Relaxed surfaces of AlNaGe3O8 (R-3m)

Miller indices refer to the conventional cell with roughly a = 5.9 Å, c = 13.8 Å. A slab's termination, or an adsorbate's site, needn't be the most stable one. Unless it was free, the lattice is the bulk crystal's, which may come from another functional.

A (01-12) slab (3 Al, 9 Ge, 3 Na and 24 O atoms), relaxed in r2SCAN with the first 13 atoms held:
39
Lattice="5.7011 0 0 0 5.848 0 0 0 25.2882" pbc="T T F"
O 3.052 0 11.527
O 5.58 0 11.491
Ge 4.35 1.462 11.62
Ge 4.35 4.386 11.62
O 3.121 2.924 11.749
O 5.648 2.924 11.714
O 4.425 1.653 13.524
O 4.425 4.195 13.524
Na 0.149 0 13.661
Ge 0.149 2.924 13.661
Al 2.999 2.924 13.661
O 1.574 1.653 13.797
O 1.574 4.195 13.797
O 2.482 2.924 7.306
O 0.072 2.924 7.508
O 0.141 0 7.614
O 2.608 0 7.635
Ge 1.282 1.544 7.655
Ge 1.282 4.304 7.655
O 1.434 1.272 9.502
Na 2.962 2.924 9.482
O 1.434 4.576 9.502
Al 0.01 0 9.603
Ge 2.862 0 9.569
O 4.294 1.263 9.711
O 4.294 4.585 9.711
O 0.342 2.924 15.612
O 2.88 2.924 15.607
O 2.928 0 15.68
Ge 1.645 1.488 15.709
Ge 1.645 4.36 15.709
O 0.429 0 15.788
Ge 3.285 0 17.498
Al 0.2 0 17.618
O 1.739 1.242 17.616
O 1.739 4.606 17.616
O 4.554 1.203 17.898
O 4.554 4.645 17.898
Na 3.289 2.924 18.14

A (10-14) slab (4 Al, 12 Ge, 4 Na and 32 O atoms), relaxed in r2SCAN:
52
Lattice="5.848 0 0 0 8.1671 0 0 0 26.2146" pbc="T T F"
Na 2.77 0.869 7.507
O 0.816 8.07 7.472
O 3.357 3.229 7.726
O 0.519 3.453 7.818
Al 2.019 4.028 8.501
Ge 4.882 2.996 8.557
O 4.785 1.311 8.895
Ge 5.842 7.995 8.923
O 2.746 5.688 8.979
O 0.005 5.842 9.032
O 4.403 3.829 10.185
Ge 4.367 5.745 10.157
O 1.637 3.767 10.274
Ge 1.463 5.936 10.327
O 4.499 7.548 10.28
O 1.227 7.781 10.349
O 2.988 5.518 11.483
O 0.061 5.875 11.549
Ge 2.898 3.581 11.595
Al 5.765 7.732 11.725
O 2.911 1.676 11.786
Na 0.002 3.784 11.827
O 5.808 1.507 11.885
O 4.146 3.463 13.049
Ge 1.435 1.562 13.095
Ge 4.359 1.587 13.119
O 1.645 3.452 13.066
O 4.569 7.864 13.149
O 1.222 7.853 13.166
O 2.884 1.642 14.33
O 5.835 1.472 14.428
Na 2.926 7.532 14.388
Al 2.841 3.584 14.489
Ge 5.822 7.734 14.619
O 2.985 5.44 14.665
O 0.064 5.797 14.731
O 4.151 3.534 15.866
O 1.575 3.768 15.935
Ge 4.387 5.379 15.887
O 4.561 7.548 15.94
O 1.479 7.487 16.03
Ge 1.443 5.571 16.057
O 2.929 5.474 17.182
O 5.67 5.628 17.235
O 1.861 1.837 17.32
Ge 2.918 3.321 17.292
Ge 1.958 0.153 17.658
Al 4.943 7.288 17.714
O 3.443 7.862 18.397
O 0.433 8.087 18.489
Na 5.694 2.28 18.707
O 3.74 3.246 18.742

A (10-11) slab (6 Al, 18 Ge, 6 Na and 48 O atoms), relaxed in r2SCAN:
78
Lattice="5.848 0 0 0 9.7883 0 0 0 29.0811" pbc="T T F"
O 3.047 9.278 6.702
O 0.174 8.679 7.056
Al 4.594 9.571 7.346
O 3.27 3.589 7.736
Ge 1.725 9.04 7.797
Ge 4.597 4.208 8.493
O 4.545 0.761 8.717
O 2.184 7.535 8.672
O 1.389 0.643 8.802
O 0.101 3.189 8.86
O 4.44 5.932 8.866
Na 2.806 2.202 9.415
Ge 5.839 1.492 9.713
Na 0.014 7.797 9.824
Ge 3.017 6.534 9.885
O 2.885 4.978 10.93
O 1.239 2.194 11.022
O 4.527 2.212 11.006
O 4.176 7.23 11.137
O 5.804 9.784 11.079
O 5.796 4.84 11.17
O 1.625 7.13 11.15
O 2.879 9.666 11.229
Ge 1.43 0.698 12.142
Ge 4.328 0.707 12.126
Al 5.803 3.123 12.089
Ge 1.41 5.584 12.143
Ge 4.408 5.616 12.189
Al 2.872 8.048 12.281
O 5.802 1.502 13.08
O 2.921 6.314 13.119
O 1.235 4.021 13.209
O 4.552 4.027 13.228
O 2.882 1.363 13.295
O 5.83 6.214 13.307
O 1.611 8.968 13.338
O 4.156 8.973 13.334
Na 2.886 4.592 14.501
Ge 5.82 4.653 14.523
Ge 2.896 9.683 14.558
Na 5.81 9.744 14.58
O 1.232 5.363 15.747
O 4.535 5.368 15.743
O 5.806 3.185 15.786
O 2.906 8.121 15.774
O 1.628 0.521 15.853
O 4.159 0.526 15.872
O 2.878 3.045 16.001
O 5.845 8.022 15.962
Al 5.796 6.288 16.8
Ge 4.354 3.85 16.939
Ge 1.484 8.72 16.892
Ge 4.334 8.752 16.938
Al 2.879 1.425 16.992
Ge 1.404 3.84 16.955
O 5.803 4.67 17.852
O 1.252 7.105 17.944
O 4.549 7.206 17.931
O 2.872 9.495 17.911
O 2.88 4.552 18.002
O 1.603 2.335 18.075
O 4.163 2.354 18.059
O 5.809 9.357 18.151
Ge 0.093 7.802 19.196
Na 2.938 6.538 19.257
Ge 2.915 3.055 19.368
Na 5.73 2.346 19.666
O 3.025 1.358 20.221
O 1.516 8.404 20.215
O 4.313 3.905 20.279
O 1.621 3.786 20.364
O 5.108 6.801 20.409
Ge 1.672 0.339 20.588
O 0.346 0.959 21.345
Ge 4.649 5.295 21.284
Al 1.67 4.765 21.735
O 3.098 5.656 22.025
O 0.123 5.058 22.379

A (02-21) slab (5 Al, 15 Ge, 5 Na and 40 O atoms), relaxed in r2SCAN with the first 24 atoms held:
65
Lattice="5.848 0 0 -2.924 9.3413 0 0 0 27.2728" pbc="T T F"
O -1.653 5.555 11.392
O 1.653 5.555 11.392
Al 2.924 4.213 11.891
O 1.653 2.871 12.391
O 4.195 2.871 12.391
O 2.924 7.446 12.486
O 0 7.482 12.716
Na 0 1.649 13.137
Ge 2.924 1.649 13.137
Ge -1.462 6.32 13.137
Ge 1.462 6.32 13.137
O 2.924 5.157 13.558
O 0 5.193 13.788
O 1.653 0.427 13.882
O 4.195 0.427 13.882
Al 0 8.426 14.382
O -1.271 7.084 14.882
O 1.271 7.084 14.882
O 2.924 2.318 14.976
O 0 2.354 15.207
Ge 1.462 1.191 15.627
Ge 4.386 1.191 15.627
Ge 0 5.862 15.627
Na 2.924 5.862 15.627
O 0.023 3.06 6.751
Na 2.918 1.248 7.24
O 0 8.334 7.515
O 2.924 8.398 7.677
Ge -1.406 7.319 8.237
Ge 1.405 7.319 8.236
Ge 0.004 2.577 8.317
O 0 6.131 8.478
O 2.924 6.157 8.711
O 1.3 1.352 8.892
O 4.551 1.356 8.887
Al 0 0.022 9.436
O -1.663 8.025 9.933
O 1.662 8.026 9.932
O 0.001 3.278 10.009
O 2.924 3.29 10.192
Ge 1.508 2.122 10.662
Ge 4.341 2.124 10.66
Na 0 6.733 10.657
Ge 2.924 6.783 10.711
O -0.001 0.986 11.034
O 2.925 0.981 11.25
O 2.915 0.036 16.018
O -0.005 0.037 16.134
O -1.274 4.582 16.248
O 1.251 4.647 16.356
Al 0.039 3.302 16.856
O 4.57 1.989 17.326
O 1.246 1.903 17.367
O -0.074 6.469 17.432
O 3.073 6.609 17.718
Ge -0.108 0.607 17.939
Ge -1.534 5.264 17.961
Ge 1.439 5.35 18.332
O 1.42 9.025 18.532
O -0.061 4.21 18.563
O 2.936 4.285 18.597
Na 2.762 1.142 18.883
Al 2.48 7.724 19.037
O -2.025 9.002 19.063
O 1.534 6.43 19.74
